Relaxed structures from a DFT study of atomic I adsorbed on Ru(0001) precovered with 5.9 I per nm²

They can include metastable forms and reference structures, such as a clean host or a free molecule. Learned potentials proposed many of the starting structures, and made any amorphous part.

A slab (I7Ru64), relaxed in rev-vdW-DF2 with the first 32 atoms held:
71
Lattice="10.8425 0 0 -5.4212 9.3898 0 0 0 22.5" pbc="T T F"
Ru 0 1.565 6
Ru 2.711 1.565 6
Ru 5.421 1.565 6
Ru 8.132 1.565 6
Ru -1.355 3.912 6
Ru 1.355 3.912 6
Ru 4.066 3.912 6
Ru 6.777 3.912 6
Ru -2.711 6.26 6
Ru 0 6.26 6
Ru 2.711 6.26 6
Ru 5.421 6.26 6
Ru -4.066 8.607 6
Ru -1.355 8.607 6
Ru 1.355 8.607 6
Ru 4.066 8.607 6
Ru 1.355 0.783 8.138
Ru 4.066 0.783 8.138
Ru 6.777 0.783 8.138
Ru 9.487 0.783 8.138
Ru 0 3.13 8.138
Ru 2.711 3.13 8.138
Ru 5.421 3.13 8.138
Ru 8.132 3.13 8.138
Ru -1.355 5.477 8.138
Ru 1.355 5.477 8.138
Ru 4.066 5.477 8.138
Ru 6.777 5.477 8.138
Ru -2.711 7.825 8.138
Ru 0 7.825 8.138
Ru 2.711 7.825 8.138
Ru 5.421 7.825 8.138
Ru 0.003 1.574 10.268
Ru 2.724 1.57 10.264
Ru 5.434 1.557 10.266
Ru 8.132 1.571 10.276
Ru -1.358 3.902 10.277
Ru 1.361 3.909 10.269
Ru 4.063 3.902 10.274
Ru 6.791 3.909 10.277
Ru -2.717 6.252 10.267
Ru 0.002 6.266 10.273
Ru 2.714 6.258 10.251
Ru 5.426 6.258 10.271
Ru -4.072 8.612 10.261
Ru -1.353 8.594 10.262
Ru 1.358 8.606 10.271
Ru 4.078 8.604 10.275
Ru 1.362 0.789 12.301
Ru 4.074 0.772 12.299
Ru 6.79 0.758 12.337
Ru 9.513 0.797 12.319
Ru 5.427 3.099 12.314
Ru 0.015 3.153 12.334
Ru -1.378 5.489 12.317
Ru 1.366 5.483 12.301
Ru 4.061 5.482 12.303
Ru 6.75 5.475 12.337
Ru -2.72 7.822 12.299
Ru 2.71 7.815 12.305
Ru 2.703 3.126 12.367
Ru 8.134 3.128 12.371
Ru 0.002 7.832 12.358
Ru 5.432 7.817 12.355
I 0.154 0.361 14.627
I 4.299 2.05 14.617
I 1.117 4.228 14.632
I 5.272 5.895 14.638
I -1.712 7.005 14.618
I 1.778 8.677 14.645
I 8.135 3.143 15.036

A slab (I7Ru64), relaxed in rev-vdW-DF2 with the first 32 atoms held:
71
Lattice="10.8425 0 0 -5.4212 9.3898 0 0 0 22.5" pbc="T T F"
Ru 0 1.565 6
Ru 2.711 1.565 6
Ru 5.421 1.565 6
Ru 8.132 1.565 6
Ru -1.355 3.912 6
Ru 1.355 3.912 6
Ru 4.066 3.912 6
Ru 6.777 3.912 6
Ru -2.711 6.26 6
Ru 0 6.26 6
Ru 2.711 6.26 6
Ru 5.421 6.26 6
Ru -4.066 8.607 6
Ru -1.355 8.607 6
Ru 1.355 8.607 6
Ru 4.066 8.607 6
Ru 1.355 0.783 8.138
Ru 4.066 0.783 8.138
Ru 6.777 0.783 8.138
Ru 9.487 0.783 8.138
Ru 0 3.13 8.138
Ru 2.711 3.13 8.138
Ru 5.421 3.13 8.138
Ru 8.132 3.13 8.138
Ru -1.355 5.477 8.138
Ru 1.355 5.477 8.138
Ru 4.066 5.477 8.138
Ru 6.777 5.477 8.138
Ru -2.711 7.825 8.138
Ru 0 7.825 8.138
Ru 2.711 7.825 8.138
Ru 5.421 7.825 8.138
Ru 1.364 8.606 10.246
Ru 0.008 1.563 10.272
Ru 2.707 1.551 10.274
Ru 5.423 1.563 10.27
Ru 8.137 1.565 10.262
Ru -1.351 3.91 10.264
Ru 1.357 3.906 10.262
Ru 4.074 3.91 10.271
Ru 6.778 3.918 10.266
Ru -2.708 6.255 10.284
Ru 0 6.26 10.254
Ru 2.711 6.253 10.265
Ru 5.432 6.259 10.282
Ru -4.069 8.6 10.286
Ru -1.356 8.616 10.273
Ru 4.075 8.601 10.271
Ru 6.773 0.779 12.307
Ru 9.485 0.764 12.324
Ru -0.016 3.131 12.324
Ru 2.702 3.131 12.313
Ru 5.438 3.116 12.325
Ru 8.149 3.142 12.311
Ru -1.334 5.483 12.326
Ru 1.353 5.469 12.309
Ru 4.058 5.468 12.326
Ru -2.693 7.824 12.338
Ru 0.015 7.823 12.293
Ru 2.698 7.82 12.302
Ru 1.365 0.777 12.35
Ru 4.08 0.805 12.35
Ru 6.767 5.471 12.355
Ru 5.393 7.82 12.355
I 5.59 1.577 14.589
I 2.57 4.665 14.571
I -1.114 7.066 14.568
I 3.822 8.555 14.585
I -1.364 3.1 14.671
I 1.8 0.682 14.973
I 6.348 5.555 14.982

A slab (I7Ru64), relaxed in rev-vdW-DF2 with the first 32 atoms held:
71
Lattice="10.8425 0 0 -5.4212 9.3898 0 0 0 22.5" pbc="T T F"
Ru 0 1.565 6
Ru 2.711 1.565 6
Ru 5.421 1.565 6
Ru 8.132 1.565 6
Ru -1.355 3.912 6
Ru 1.355 3.912 6
Ru 4.066 3.912 6
Ru 6.777 3.912 6
Ru -2.711 6.26 6
Ru 0 6.26 6
Ru 2.711 6.26 6
Ru 5.421 6.26 6
Ru -4.066 8.607 6
Ru -1.355 8.607 6
Ru 1.355 8.607 6
Ru 4.066 8.607 6
Ru 1.355 0.783 8.138
Ru 4.066 0.783 8.138
Ru 6.777 0.783 8.138
Ru 9.487 0.783 8.138
Ru 0 3.13 8.138
Ru 2.711 3.13 8.138
Ru 5.421 3.13 8.138
Ru 8.132 3.13 8.138
Ru -1.355 5.477 8.138
Ru 1.355 5.477 8.138
Ru 4.066 5.477 8.138
Ru 6.777 5.477 8.138
Ru -2.711 7.825 8.138
Ru 0 7.825 8.138
Ru 2.711 7.825 8.138
Ru 5.421 7.825 8.138
Ru 0.009 6.26 10.246
Ru 0.002 1.559 10.262
Ru 2.719 1.563 10.271
Ru 5.423 1.571 10.266
Ru 8.135 1.563 10.264
Ru -1.356 3.913 10.254
Ru 1.356 3.906 10.265
Ru 4.077 3.912 10.283
Ru 6.779 3.909 10.284
Ru -2.712 6.269 10.273
Ru 2.719 6.255 10.269
Ru 5.418 6.253 10.286
Ru -4.069 8.594 10.275
Ru -1.354 8.605 10.271
Ru 1.36 8.608 10.263
Ru 4.074 8.605 10.271
Ru 1.347 0.785 12.313
Ru 4.083 0.769 12.325
Ru 6.794 0.795 12.313
Ru 9.472 0.784 12.324
Ru -0.003 3.123 12.309
Ru 2.702 3.121 12.326
Ru 8.153 3.137 12.327
Ru -1.34 5.477 12.293
Ru 1.342 5.474 12.301
Ru 6.794 5.477 12.339
Ru -0.004 7.822 12.306
Ru 2.708 7.806 12.323
Ru 5.431 7.821 12.35
Ru 5.412 3.125 12.357
Ru 4.038 5.475 12.355
Ru -2.697 7.849 12.351
I 1.219 2.33 14.568
I -2.465 4.727 14.569
I 2.475 6.215 14.584
I -1.185 8.63 14.591
I 8.126 0.756 14.67
I 5.009 3.22 14.987
I 5.878 7.739 14.971
